Relaxed structures from a DFT study of Au on Si's site in Si3N4 (P63/m)

They can include metastable forms, forms that only their symmetry keeps from distorting, and reference structures, such as a clean host or a free molecule. Many lattices were held, and may come from another functional. Learned potentials proposed many of the starting structures, and made any amorphous part.

A supercell with the defect (1 Au, 96 N and 71 Si atoms, charge +1), relaxed in HSE06:
168
Lattice="0 -13.173 0 11.4082 -6.5865 0 -3.8027 6.5865 11.6245" pbc="T T T"
Si 11.168 -17.047 0.727
N 8.644 -15.365 0.724
Si 5.55 -14.76 0.726
Au 2.806 -14.266 0.726
Si 10.024 -14.306 0.723
N 4.98 -13.073 0.725
N 8.987 -11.199 0.722
N 1.372 -11.077 0.728
Si 7.395 -10.52 0.724
N -0.013 -8.754 0.727
N 7.626 -8.809 0.727
N 4.835 -8.742 0.729
Si 1.587 -8.108 0.728
Si 9.225 -8.127 0.727
Si 6.259 -7.752 0.73
N 1.4 -6.384 0.727
N 9.036 -6.399 0.728
N 5.22 -4.783 0.73
Si 3.633 -4.162 0.73
N 4.064 -2.488 0.729
N 1.149 -2.322 0.727
N 10.39 -17.575 2.188
Si 7.871 -15.878 2.192
N 6.303 -15.111 2.206
N 9.985 -13.366 2.176
Si 5.126 -12.016 2.203
Si 9.82 -11.643 2.176
Si 2.159 -11.517 2.2
N 6.574 -11.062 2.157
N 3.791 -10.946 2.169
Si 4.023 -9.228 2.181
N 10.075 -8.558 2.176
N 2.431 -8.542 2.183
N 6.247 -6.826 2.199
Si 1.367 -5.452 2.187
Si 9.008 -5.453 2.182
Si 6.053 -5.115 2.201
N 2.809 -4.485 2.193
N 0.008 -4.389 2.183
N 7.626 -4.409 2.18
Si 0.256 -2.677 2.193
N 2.14 -13.212 2.316
N 8.648 -15.362 3.641
Si 5.392 -14.688 3.64
Si 10.026 -14.309 3.631
N 5.174 -12.969 3.636
N 8.98 -11.207 3.623
Si 7.39 -10.527 3.623
N -0.009 -8.759 3.633
N 4.832 -8.763 3.637
N 7.621 -8.814 3.622
Si 1.588 -8.107 3.639
Si 9.215 -8.125 3.63
Si 6.25 -7.763 3.647
N 1.393 -6.386 3.64
N 9.028 -6.396 3.637
N 5.192 -4.605 3.625
Si 3.597 -3.908 3.627
N 3.784 -2.167 3.573
N 1.376 -11.091 3.68
Si -0.238 -10.466 3.652
N 1.037 -2.206 3.657
Si 2.377 -1.122 3.661
Si 5.171 -12.017 5.096
Si 2.203 -11.626 5.105
N 3.8 -10.971 5.09
N 6.582 -11.011 5.076
Si 4.014 -9.255 5.088
N 2.431 -8.546 5.09
N -1.421 -6.784 5.081
N 6.205 -6.795 5.085
Si 1.381 -5.431 5.084
Si 8.987 -5.439 5.087
Si -1.595 -5.061 5.08
Si 6.016 -5.069 5.086
N -0.001 -4.396 5.089
N 2.788 -4.408 5.079
N 7.606 -4.396 5.08
Si 0.211 -2.685 5.102
Si 7.819 -2.681 5.083
N -1.369 -1.976 5.09
N 6.228 -1.97 5.081
N 2.37 -0.185 5.111
N -1.027 2.182 5.099
N 8.622 -15.351 6.531
N 5.207 -12.973 6.54
N 8.976 -11.187 6.522
Si 7.388 -10.495 6.528
N 4.821 -8.76 6.538
N 7.603 -8.78 6.536
Si 1.59 -8.102 6.539
Si 9.199 -8.107 6.538
Si -1.39 -7.735 6.527
Si 6.224 -7.739 6.54
N 1.407 -6.378 6.537
N 9.021 -6.381 6.54
N 5.176 -4.614 6.534
Si 3.59 -3.913 6.538
N 1.023 -2.179 6.548
N 3.799 -2.195 6.528
Si 5.393 -1.524 6.54
Si 2.419 -1.151 6.55
N 1.371 -11.191 6.56
Si -0.216 -10.491 6.551
N -0.005 -8.773 6.553
Si 5.182 -12.026 7.994
N 3.803 -10.981 7.997
N 6.577 -10.995 7.98
Si 4.017 -9.266 7.987
N 2.426 -8.553 7.995
N -1.436 -6.77 7.967
N 6.187 -6.786 7.986
Si 1.37 -5.428 7.981
Si 6.012 -5.064 7.986
Si -1.6 -5.038 7.975
N -0.002 -4.384 7.993
N 2.783 -4.423 7.992
N 7.605 -4.398 7.984
Si 0.211 -2.668 7.997
Si 7.816 -2.687 7.977
N -1.37 -1.96 7.992
N 6.233 -1.979 7.987
N 2.402 -0.208 8.003
Si -2.42 1.154 7.991
Si 2.212 1.52 8.002
N -1.016 2.183 8.007
Si 7.368 -10.465 9.426
N 4.845 -8.775 9.431
N 7.596 -8.759 9.446
Si 1.589 -8.1 9.437
Si -1.428 -7.707 9.417
Si 6.224 -7.722 9.439
N 1.372 -6.38 9.44
N 5.178 -4.621 9.443
N -2.427 -4.504 9.4
Si 3.588 -3.941 9.448
N 1.03 -2.177 9.447
Si -2.214 -1.521 9.439
Si 5.412 -1.539 9.449
Si 2.446 -1.177 9.44
N -2.409 0.2 9.438
N 5.224 0.189 9.443
N -2.768 4.382 9.421
N -0.019 -8.751 9.508
N 3.818 -2.227 9.453
N 1.389 1.983 9.462
Si -0.206 2.68 9.457
N -1.665 -6.625 10.762
Si 5.206 -12.04 10.898
N 3.823 -10.995 10.898
N 6.587 -10.989 10.891
Si 4.069 -9.291 10.881
N 2.5 -8.525 10.87
N 6.182 -6.78 10.894
Si 1.323 -5.428 10.872
Si 6.017 -5.057 10.893
Si -1.644 -4.93 10.879
N 2.772 -4.475 10.914
N -0.012 -4.36 10.912
N 7.613 -4.389 10.892
Si 0.22 -2.641 10.902
N -1.372 -1.956 10.898
N 6.271 -1.972 10.902
N 2.445 -0.239 10.886
Si -2.436 1.134 10.891
Si 2.25 1.472 10.884
N -0.994 2.102 10.891
Si -3.547 3.909 10.885
